Relaxed structures: P-1 HfZrO4(101) [baddeleyite (-101)] on P21/c BaO2H2(001)

3 cells of HfZrO4(101) on 2 of BaO2H2(001), with [10-1] along [100]; the film is strained by +0.0% and −0.6% in the plane and +0.3% along its normal. The learned potential PET-MAD placed the film on the substrate, for up to three pairs of terminations. DFT then relaxed up to 6 Å on each side of the interface, with the rest of the substrate held and the rest of the film rigid, and the same atoms of each slab alone.

The strained slab of P-1 HfZrO4(101) [baddeleyite (-101)] alone (30 Hf, 120 O and 30 Zr atoms), relaxed in r2SCAN+rVV10:
180
Lattice="6.6983 0 0 0 15.5805 0 0 0 33.6" pbc="T T F"
O 1.948 1.089 6.811
O 1.947 6.274 6.811
O 1.948 11.461 6.811
Zr 0.168 1.043 7.791
O 4.911 2.094 7.757
Zr 0.167 6.235 7.791
O 4.91 7.287 7.756
Zr 0.168 11.427 7.791
O 4.911 12.48 7.756
O 5.281 4.826 7.973
O 5.281 10.018 7.973
O 5.28 15.213 7.973
Zr 3.414 0.774 8.162
Zr 3.414 5.967 8.163
Zr 3.415 11.159 8.162
O 0.429 2.714 8.863
O 0.429 7.907 8.862
O 0.429 13.1 8.862
O 1.391 0.145 9.065
O 1.39 5.339 9.067
O 1.391 10.534 9.069
Hf 5.128 13.699 9.45
Hf 5.128 3.312 9.451
Hf 5.128 8.505 9.451
O 3.154 2.235 9.662
O 3.153 7.429 9.661
O 3.154 12.623 9.661
O 3.609 4.706 9.96
O 3.609 9.899 9.959
O 3.609 15.093 9.959
Hf 1.662 3.678 10.193
Hf 1.661 8.871 10.193
Hf 1.661 14.064 10.192
O 5.338 1.688 10.837
O 6.397 4.239 10.806
O 5.338 6.882 10.837
O 6.396 9.432 10.807
O 5.338 12.076 10.837
O 6.397 14.626 10.805
Zr 3.424 1.089 11.563
Zr 3.424 6.283 11.563
Zr 3.424 11.476 11.562
O 1.436 2.139 11.701
O 1.436 7.332 11.701
O 1.436 12.526 11.701
O 1.909 4.804 11.989
O 1.909 9.998 11.989
O 1.909 15.191 11.988
Zr 6.618 0.646 12.073
Zr 6.618 5.84 12.073
Zr 6.618 11.033 12.073
O 4.696 0.014 12.743
O 4.696 5.207 12.743
O 4.696 10.401 12.743
O 3.585 2.61 12.934
O 3.585 7.803 12.934
O 3.585 12.997 12.934
Hf 1.645 3.259 13.543
Hf 1.645 8.452 13.543
Hf 1.645 13.646 13.543
O 6.361 2.223 13.691
O 6.361 7.417 13.691
O 6.361 12.61 13.691
O 0.166 4.725 13.953
O 0.166 9.918 13.953
O 0.166 15.112 13.953
Hf 4.886 3.691 14.099
Hf 4.886 8.884 14.099
Hf 4.886 14.078 14.099
O 2.946 4.343 14.704
O 2.946 9.536 14.704
O 2.946 14.73 14.704
O 1.834 1.741 14.895
O 1.834 6.935 14.895
O 1.834 12.128 14.895
Zr 6.604 1.107 15.547
Zr 6.604 6.3 15.547
Zr 6.604 11.494 15.547
O 4.627 2.158 15.686
O 4.627 7.351 15.686
O 4.627 12.545 15.686
O 5.115 4.805 15.934
O 5.115 9.998 15.934
O 5.115 15.192 15.934
Zr 3.138 0.661 16.074
Zr 3.138 5.854 16.074
Zr 3.138 11.048 16.074
O 1.212 0.027 16.722
O 1.212 5.22 16.722
O 1.212 10.414 16.722
O 0.1 2.623 16.913
O 0.1 7.816 16.913
O 0.1 13.009 16.913
Hf 4.858 3.272 17.522
Hf 4.858 8.465 17.522
Hf 4.858 13.659 17.522
O 2.876 2.236 17.669
O 2.876 7.429 17.669
O 2.876 12.623 17.669
O 3.38 4.737 17.931
O 3.38 9.931 17.931
O 3.38 15.124 17.931
Hf 1.401 3.704 18.077
Hf 1.401 8.897 18.077
Hf 1.401 14.091 18.077
O 6.16 4.356 18.683
O 6.16 9.549 18.683
O 6.16 14.743 18.683
O 5.048 1.754 18.873
O 5.048 6.947 18.873
O 5.048 12.141 18.873
Zr 3.12 1.12 19.526
Zr 3.12 6.313 19.526
Zr 3.12 11.507 19.526
O 1.142 2.171 19.665
O 1.142 7.364 19.665
O 1.142 12.558 19.665
O 1.63 4.817 19.913
O 1.63 10.011 19.913
O 1.63 15.204 19.913
Zr 6.352 0.674 20.052
Zr 6.352 5.867 20.052
Zr 6.352 11.061 20.052
O 4.425 0.039 20.701
O 4.425 5.233 20.701
O 4.425 10.426 20.701
O 3.314 2.635 20.892
O 3.314 7.829 20.892
O 3.314 13.022 20.892
Hf 1.395 3.289 21.531
Hf 1.395 8.483 21.531
Hf 1.395 13.676 21.531
O 6.097 2.248 21.639
O 6.097 7.441 21.639
O 6.097 12.635 21.639
O 6.569 4.737 21.907
O 6.569 9.93 21.907
O 6.569 15.124 21.907
Hf 4.578 3.716 22.069
Hf 4.578 8.909 22.069
Hf 4.578 14.103 22.069
O 2.691 4.388 22.692
O 2.691 9.581 22.692
O 2.691 14.775 22.692
O 1.57 1.788 22.905
O 1.57 6.982 22.905
O 1.57 12.175 22.905
Zr 6.319 1.116 23.436
Zr 6.319 6.309 23.436
Zr 6.319 11.503 23.436
O 4.383 2.178 23.655
O 4.383 7.372 23.655
O 4.383 12.565 23.655
O 4.848 4.813 23.98
O 4.848 10.006 23.98
O 4.848 15.2 23.98
Zr 2.868 0.745 24.191
Zr 2.868 5.939 24.191
Zr 2.868 11.132 24.191
O 0.901 5.159 24.622
O 0.901 10.353 24.622
O 0.901 15.546 24.622
O 6.549 2.516 24.863
O 6.549 7.71 24.863
O 6.549 12.903 24.863
Hf 4.575 3.414 25.488
Hf 4.575 8.608 25.488
Hf 4.575 13.801 25.488
O 2.732 2.278 25.694
O 2.732 7.471 25.694
O 2.732 12.665 25.694
Hf 1.12 3.676 25.872
O 3.065 4.732 25.9
Hf 1.12 8.87 25.872
O 3.065 9.925 25.9
Hf 1.12 14.063 25.872
O 3.065 15.119 25.9
O 6.038 3.923 26.8
O 6.038 9.116 26.8
O 6.038 14.31 26.8
